Relaxed structures: Pm-3m RuAl(100) on Fm-3m TiN(100)

5 cells of RuAl(100) on 5 of TiN(100), with [01-2] along [01-3]; the film is strained by +0.5% and +0.5% in the plane and −0.2% along its normal. The learned potential PET-MAD placed the film on the substrate, for up to three pairs of terminations. DFT then relaxed up to 6 Å on each side of the interface, with the rest of the substrate held and the rest of the film rigid, and the same atoms of each slab alone.

The interface (20 Al, 30 N, 20 Ru and 30 Ti atoms), relaxed in r2SCAN+rVV10:
100
Lattice="2.9929 5.9858 0 -5.9858 2.9929 0 0 0 36" pbc="T T F"
N -5.984 2.993 6.577
N -2.991 2.993 6.577
N 0.001 2.993 6.577
N -2.991 5.985 6.577
N 0.001 5.985 6.577
Ti -1.496 1.494 6.76
Ti -4.489 4.487 6.76
Ti -1.496 4.487 6.76
Ti 1.497 4.487 6.76
Ti -1.496 7.48 6.76
N -1.497 1.495 8.741
N -4.49 4.488 8.741
N -1.497 4.488 8.741
N 1.496 4.488 8.741
N -1.497 7.481 8.741
Ti -2.995 2.991 8.761
Ti -0.002 2.991 8.761
Ti -2.995 5.984 8.761
Ti -0.002 5.984 8.761
Ti 2.991 5.984 8.761
Ti -1.499 1.496 10.841
Ti -4.492 4.489 10.841
Ti -1.499 4.489 10.841
Ti 1.494 4.489 10.841
Ti -1.499 7.482 10.841
N -2.993 2.992 10.87
N 0 2.992 10.87
N -2.993 5.984 10.87
N 0 5.985 10.87
N 2.992 5.984 10.87
N -1.498 1.495 12.933
Ti -2.996 2.998 12.974
Ti 0.004 2.994 12.973
N -4.492 4.489 12.975
N -1.499 4.487 12.975
N 1.496 4.489 12.975
Ti -2.994 5.984 12.982
Ti -0.007 5.982 12.973
N -1.497 7.48 12.975
Ti -2.993 8.972 12.973
Ti -1.498 1.495 15.058
N -3 2.995 15.112
N 0.002 2.998 15.112
Ti -4.485 4.495 15.085
Ti -1.505 4.494 15.084
Ti 1.503 4.482 15.084
N -2.994 5.984 15.148
N -0.005 5.978 15.112
Ti -1.504 7.473 15.084
N -2.988 8.974 15.111
N -1.498 1.495 16.989
N -4.505 4.476 17.208
N -1.486 4.473 17.208
N 1.484 4.502 17.207
N -1.483 7.492 17.208
Ti -2.966 2.993 17.266
Ti 0.001 2.962 17.265
Ti -0.003 6.012 17.266
Ti 2.963 5.983 17.265
Ti -2.993 5.985 17.455
Ru -1.315 3.718 19.241
Ru -5.258 4.302 19.241
Ru 1.312 5.253 19.24
Ru -0.73 7.661 19.239
Ru -2.996 5.979 19.63
Al -1.498 1.492 20.674
Al 0.742 3.317 20.819
Al -3.322 3.731 20.819
Al -0.744 5.654 20.818
Al -2.666 8.23 20.818
Ru -2.993 5.982 22.208
Ru 0.59 1.234 22.255
Ru -1.239 3.58 22.255
Ru 1.237 5.39 22.255
Ru -0.592 7.736 22.255
Al -1.497 1.492 23.739
Al 0.892 3.303 23.731
Al -3.309 3.881 23.731
Al -0.894 5.666 23.731
Al -2.679 8.081 23.731
Ru -1.198 3.587 25.219
Ru -5.388 4.186 25.219
Ru 1.196 5.383 25.219
Ru -2.994 5.981 25.219
Ru -0.599 7.777 25.219
Al -1.498 1.492 26.662
Al 0.897 3.287 26.662
Al -3.293 3.886 26.662
Al -0.899 5.681 26.662
Al -2.695 8.076 26.662
Ru 0.596 1.191 28.219
Ru -1.2 3.585 28.219
Ru 1.195 5.38 28.219
Ru -2.996 5.979 28.219
Ru -0.601 7.775 28.219
Al -1.499 1.492 29.472
Al 0.895 3.288 29.472
Al -3.295 3.887 29.472
Al -0.9 5.682 29.472
Al -2.696 8.077 29.472

The strained slab of Pm-3m RuAl(100) alone (20 Al and 20 Ru atoms), relaxed in r2SCAN+rVV10:
40
Lattice="2.9929 5.9858 0 -5.9858 2.9929 0 0 0 24" pbc="T T F"
Ru -1.197 3.556 6.964
Ru -5.509 3.92 6.977
Ru 1.462 5.26 6.971
Ru -2.867 6.248 6.971
Ru -0.865 7.902 6.977
Al -0.822 5.647 8.35
Al -1.573 1.502 8.364
Al 0.879 3.211 8.357
Al -3.266 3.962 8.356
Al -2.699 8.072 8.621
Ru -1.197 3.579 9.834
Ru 0.59 1.206 9.857
Ru -3.576 1.795 9.854
Ru 1.176 5.368 9.859
Ru -2.982 5.958 9.856
Al -1.495 1.489 11.336
Al 0.896 3.284 11.336
Al -3.289 3.878 11.335
Al -0.901 5.673 11.336
Al -2.695 8.071 11.354
Ru -1.198 3.581 12.807
Ru -5.388 4.18 12.807
Ru 1.197 5.377 12.807
Ru -2.993 5.975 12.807
Ru -0.599 7.771 12.807
Al -1.497 1.486 14.249
Al 0.897 3.281 14.249
Al -3.293 3.88 14.249
Al -0.899 5.676 14.249
Al -2.694 8.07 14.249
Ru -1.2 3.579 15.807
Ru -5.39 4.177 15.807
Ru 1.195 5.375 15.807
Ru -2.995 5.973 15.807
Ru -0.601 7.769 15.807
Al -1.499 1.486 17.059
Al 0.896 3.282 17.059
Al -3.295 3.881 17.059
Al -0.9 5.676 17.059
Al -2.696 8.071 17.059
